Relaxed structures: FrPbF3

In FrPbF3, a fraction x of the Pb atoms was replaced by Ba. Every composition used one cell of 10 atoms with 2 of these sites, and the atoms and the lattice relaxed.

FrPbF3 (R3c), relaxed in N12 (VASP):
{"group": "R3c", "cell": {"a": 6.858, "c": 16.652}, "sites": [["F", "18b", 0.01, 0.4678, 0.0065], ["Fr", "6a", 0, 0, 0.0011], ["Pb", "6a", 0, 0, 0.2539]]}

FrPbF3 (R3c), relaxed in r2SCAN+SOC (our DFT code):
{"group": "R3c", "cell": {"a": 6.96, "c": 16.23}, "sites": [["F", "18b", 0.0411, 0.4783, 0.007], ["Fr", "6a", 0, 0, 0.0027], ["Pb", "6a", 0, 0, 0.2508]]}

FrPbF3 (R3c), relaxed in B3LYP+SOC (our DFT code):
{"group": "R3c", "cell": {"a": 7.074, "c": 16.782}, "sites": [["F", "18b", 0.0371, 0.4713, 0.0059], ["Fr", "6a", 0, 0, 0.0017], ["Pb", "6a", 0, 0, 0.2549]]}

Fr2BaPbF6 (R3), relaxed in PBEsol (our DFT code):
{"group": "R3", "cell": {"a": 6.973, "c": 16.769}, "sites": [["Ba", "3a", 0, 0, 0.2519], ["F", "9b", 0.0064, 0.44, 0.0102], ["F", "9b", 0.0204, 0.5704, 0.5068], ["Fr", "3a", 0, 0, 0.4968], ["Fr", "3a", 0, 0, 0.9964], ["Pb", "3a", 0, 0, 0.7527]]}

Fr2BaPbF6 (R3), relaxed in r2SCAN (our DFT code):
{"group": "R3", "cell": {"a": 7.029, "c": 16.842}, "sites": [["Ba", "3a", 0, 0, 0.2513], ["F", "9b", 0.007, 0.4442, 0.0102], ["F", "9b", 0.0224, 0.5655, 0.5061], ["Fr", "3a", 0, 0, 0.4984], ["Fr", "3a", 0, 0, 0.998], ["Pb", "3a", 0, 0, 0.7523]]}

Fr2BaPbF6 (R3), relaxed in N12 (VASP):
{"group": "R3", "cell": {"a": 6.984, "c": 16.894}, "sites": [["Ba", "3a", 0, 0, 0.2529], ["F", "9b", 0.0031, 0.4412, 0.0095], ["F", "9b", 0.0172, 0.5651, 0.5062], ["Fr", "3a", 0, 0, 0.4978], ["Fr", "3a", 0, 0, 0.9975], ["Pb", "3a", 0, 0, 0.7535]]}

Fr2BaPbF6 (R3), relaxed in r2SCAN+SOC (our DFT code):
{"group": "R3", "cell": {"a": 7.027, "c": 16.818}, "sites": [["Ba", "3a", 0, 0, 0.2513], ["F", "9b", 0.0071, 0.4441, 0.0101], ["F", "9b", 0.0226, 0.5672, 0.5061], ["Fr", "3a", 0, 0, 0.4984], ["Fr", "3a", 0, 0, 0.998], ["Pb", "3a", 0, 0, 0.7523]]}

Fr2BaPbF6 (R3), relaxed in B3LYP+SOC (our DFT code):
{"group": "R3", "cell": {"a": 7.118, "c": 17.218}, "sites": [["Ba", "3a", 0, 0, 0.2535], ["F", "9b", 0.0153, 0.5643, 0.5053], ["F", "9b", 0.1066, 0.3335, 0.342], ["Fr", "3a", 0, 0, 0.4998], ["Fr", "3a", 0, 0, 0.9994], ["Pb", "3a", 0, 0, 0.7542]]}

FrBaF3 (R3c), relaxed in PBEsol (our DFT code):
{"group": "R3c", "cell": {"a": 7.081, "c": 17.085}, "sites": [["Ba", "6a", 0, 0, 0.2521], ["F", "18b", 0.0138, 0.431, 0.0097], ["Fr", "6a", 0, 0, 0.4934]]}

FrBaF3 (R3c), relaxed in r2SCAN (our DFT code):
{"group": "R3c", "cell": {"a": 7.16, "c": 17.144}, "sites": [["Ba", "6a", 0, 0, 0.2516], ["F", "18b", 0.0141, 0.4341, 0.0095], ["Fr", "6a", 0, 0, 0.4943]]}

FrBaF3 (R3c), relaxed in N12 (VASP):
{"group": "R3c", "cell": {"a": 7.093, "c": 17.247}, "sites": [["Ba", "6a", 0, 0, 0.2529], ["F", "18b", 0.0119, 0.4337, 0.0095], ["Fr", "6a", 0, 0, 0.4931]]}

FrBaF3 (R3c), relaxed in r2SCAN+SOC (our DFT code):
{"group": "R3c", "cell": {"a": 7.158, "c": 17.124}, "sites": [["Ba", "6a", 0, 0, 0.2514], ["F", "18b", 0.0145, 0.4333, 0.0096], ["Fr", "6a", 0, 0, 0.4942]]}

FrBaF3 (R3c), relaxed in B3LYP+SOC (our DFT code):
{"group": "R3c", "cell": {"a": 7.23, "c": 17.607}, "sites": [["Ba", "6a", 0, 0, 0.2531], ["F", "18b", 0.0109, 0.4334, 0.0093], ["Fr", "6a", 0, 0, 0.4935]]}
